Relaxed crystal structures

Pm4C2O (R-3m), relaxed in rev-vdW-DF2:
{"group": "R-3m", "cell": {"a": 3.646, "c": 37.262}, "sites": [["Pm", "6c", 0, 0, 0.115], ["Pm", "6c", 0, 0, 0.2947], ["C", "6c", 0, 0, 0.4136], ["O", "3a", 0, 0, 0]]}

Sr4O3 (R-3m), relaxed in rev-vdW-DF2:
{"group": "R-3m", "cell": {"a": 3.706, "c": 37.131}, "sites": [["Sr", "6c", 0, 0, 0.1187], ["Sr", "6c", 0, 0, 0.3727], ["O", "6c", 0, 0, 0.2533], ["O", "3a", 0, 0, 0]]}

Ba4AsO2 (R-3m), relaxed in rev-vdW-DF2:
{"group": "R-3m", "cell": {"a": 4.256, "c": 42.956}, "sites": [["Ba", "6c", 0, 0, 0.1143], ["Ba", "6c", 0, 0, 0.3772], ["O", "6c", 0, 0, 0.2399], ["As", "3a", 0, 0, 0]]}

K3Zn2As2 (R-3m), relaxed in rev-vdW-DF2:
{"group": "R-3m", "cell": {"a": 4.257, "c": 42.57}, "sites": [["K", "3a", 0, 0, 0], ["K", "6c", 0, 0, 0.1195], ["Zn", "6c", 0, 0, 0.3929], ["As", "6c", 0, 0, 0.2736]]}

Ba3Be2Si2 (R-3m), relaxed in rev-vdW-DF2:
{"group": "R-3m", "cell": {"a": 4.105, "c": 41.45}, "sites": [["Ba", "3a", 0, 0, 0], ["Ba", "6c", 0, 0, 0.1152], ["Be", "6c", 0, 0, 0.3928], ["Si", "6c", 0, 0, 0.2735]]}

Ba3Cu4 (R-3m), relaxed in rev-vdW-DF2:
{"group": "R-3m", "cell": {"a": 4.419, "c": 37.188}, "sites": [["Ba", "3a", 0, 0, 0], ["Ba", "6c", 0, 0, 0.1139], ["Cu", "6c", 0, 0, 0.3926], ["Cu", "6c", 0, 0, 0.2739]]}

K2Th2As3 (R-3m), relaxed in rev-vdW-DF2:
{"group": "R-3m", "cell": {"a": 4.332, "c": 45.47}, "sites": [["As", "3a", 0, 0, 0], ["K", "6c", 0, 0, 0.1189], ["Th", "6c", 0, 0, 0.3727], ["As", "6c", 0, 0, 0.2604]]}

Cs2Th2As3 (R-3m), relaxed in rev-vdW-DF2:
{"group": "R-3m", "cell": {"a": 4.351, "c": 49.712}, "sites": [["As", "3a", 0, 0, 0], ["Cs", "6c", 0, 0, 0.1152], ["Th", "6c", 0, 0, 0.369], ["As", "6c", 0, 0, 0.2669]]}

Cs2Th2As3 (R-3m), relaxed in r2SCAN+rVV10:
{"group": "R-3m", "cell": {"a": 4.358, "c": 50.718}, "sites": [["As", "3a", 0, 0, 0], ["Cs", "6c", 0, 0, 0.1134], ["Th", "6c", 0, 0, 0.3685], ["As", "6c", 0, 0, 0.2682]]}

CsTh2As3 (P-3m1), relaxed in rev-vdW-DF2:
{"group": "P-3m1", "cell": {"a": 4.346, "c": 11.901}, "sites": [["Cs", "1a", 0, 0, 0], ["As", "2d", "1/3", "2/3", 0.2247], ["Th", "2d", "1/3", "2/3", 0.6537], ["As", "1b", 0, 0, 0.5]]}

Cs2Th2As3 (P-6m2), relaxed in rev-vdW-DF2:
{"group": "P-6m2", "cell": {"a": 4.342, "c": 16.756}, "sites": [["As", "1a", 0, 0, 0], ["Th", "2h", "1/3", "2/3", 0.1128], ["As", "2i", "2/3", "1/3", 0.2025], ["Cs", "2g", 0, 0, 0.3488]]}

Cs2Th2As3 (P-3m1), relaxed in rev-vdW-DF2:
{"group": "P-3m1", "cell": {"a": 4.336, "c": 16.766}, "sites": [["As", "1a", 0, 0, 0], ["Th", "2d", "1/3", "2/3", 0.1067], ["As", "2d", "1/3", "2/3", 0.801], ["Cs", "2d", "1/3", "2/3", 0.35]]}
